Relaxed surfaces of SnCu5NiGe (Pm)

Miller indices refer to the conventional cell with roughly a = 4.5 Å, b = 4.3 Å, c = 5.4 Å, beta = 90.2°. A slab's termination, or an adsorbate's site, needn't be the most stable one. Unless it was free, the lattice is the bulk crystal's, which may come from another functional.

A (100) slab (10 Cu, 2 Ge, 2 Ni and 2 Sn atoms), relaxed in RPBE with the first 8 atoms held:
16
Lattice="4.2999 0 0 0 5.533 0 0 0 22.0102" pbc="T T F"
Ge 2.15 2.671 5.945
Cu 2.15 5.529 6.079
Cu 0 4.098 6.524
Ni 0 1.498 6.607
Cu 2.15 1.464 8.151
Cu 2.15 4.08 8.168
Sn 0 0.046 8.932
Cu 0 2.781 8.948
Ge 2.15 2.668 10.615
Cu 2.15 5.495 10.659
Ni 0 1.411 11.236
Cu 0 4.118 11.283
Cu 2.15 1.382 12.847
Cu 2.15 4.078 12.845
Cu 0 2.745 13.43
Sn 0 5.527 13.746

A (100) slab with H added as an adsorbate (20 Cu, 4 Ge, 1 H, 4 Ni and 4 Sn atoms), relaxed in RPBE with the first 16 atoms held:
33
Lattice="4.2999 5.533 0 -4.2999 5.533 0 0 0 22.0102" pbc="T T F"
Sn 0 5.53 5.778
Sn 0 11.063 5.778
Cu 0 2.744 6.045
Cu 0 8.277 6.045
Cu -2.15 4.075 6.671
Cu 2.15 4.075 6.671
Cu -2.15 6.927 6.677
Cu 2.15 6.927 6.677
Cu 0 4.071 8.207
Cu 0 9.604 8.207
Ni 0 1.454 8.25
Ni 0 6.987 8.25
Cu -2.15 5.504 8.849
Cu 2.15 5.504 8.849
Ge -2.15 8.227 8.948
Ge 2.15 8.227 8.948
Sn -0.002 0.029 10.576
Cu 0.005 2.765 10.621
Sn 0.009 5.559 10.611
Cu -0.002 8.332 10.601
Cu -2.147 4.068 11.273
Cu 2.153 4.055 11.293
Cu -2.147 6.975 11.253
Cu 2.155 6.994 11.253
Ni 0.034 7.037 12.896
Ni 0.029 1.388 12.981
Cu 0.056 4.029 13.003
Cu 0.012 9.63 13.048
Cu -2.064 5.493 13.376
Cu 2.163 5.54 13.414
Ge -2.127 8.14 13.495
Ge 2.174 8.207 13.484
H 3.935 5.585 13.9

A (100) slab with H added as an adsorbate (20 Cu, 4 Ge, 1 H, 4 Ni and 4 Sn atoms), relaxed in RPBE with the first 16 atoms held:
33
Lattice="4.2999 5.533 0 -4.2999 5.533 0 0 0 22.0102" pbc="T T F"
Sn 0 5.53 5.778
Sn 0 11.063 5.778
Cu 0 2.744 6.045
Cu 0 8.277 6.045
Cu -2.15 4.075 6.671
Cu 2.15 4.075 6.671
Cu -2.15 6.927 6.677
Cu 2.15 6.927 6.677
Cu 0 4.071 8.207
Cu 0 9.604 8.207
Ni 0 1.454 8.25
Ni 0 6.987 8.25
Cu -2.15 5.504 8.849
Cu 2.15 5.504 8.849
Ge -2.15 8.227 8.948
Ge 2.15 8.227 8.948
Sn 0 0.026 10.581
Cu 0 2.766 10.619
Sn 0 5.56 10.596
Cu 0 8.328 10.607
Cu -2.147 4.063 11.289
Cu 2.147 4.063 11.289
Cu -2.15 6.981 11.258
Cu 2.15 6.981 11.258
Ni 0 6.973 12.903
Ni 0 1.458 12.963
Cu 0 4.096 13.006
Cu 0 9.567 13.043
Cu -2.184 5.516 13.403
Cu 2.184 5.516 13.403
Ge -2.147 8.175 13.492
Ge 2.147 8.175 13.492
H 0 0.053 13.848
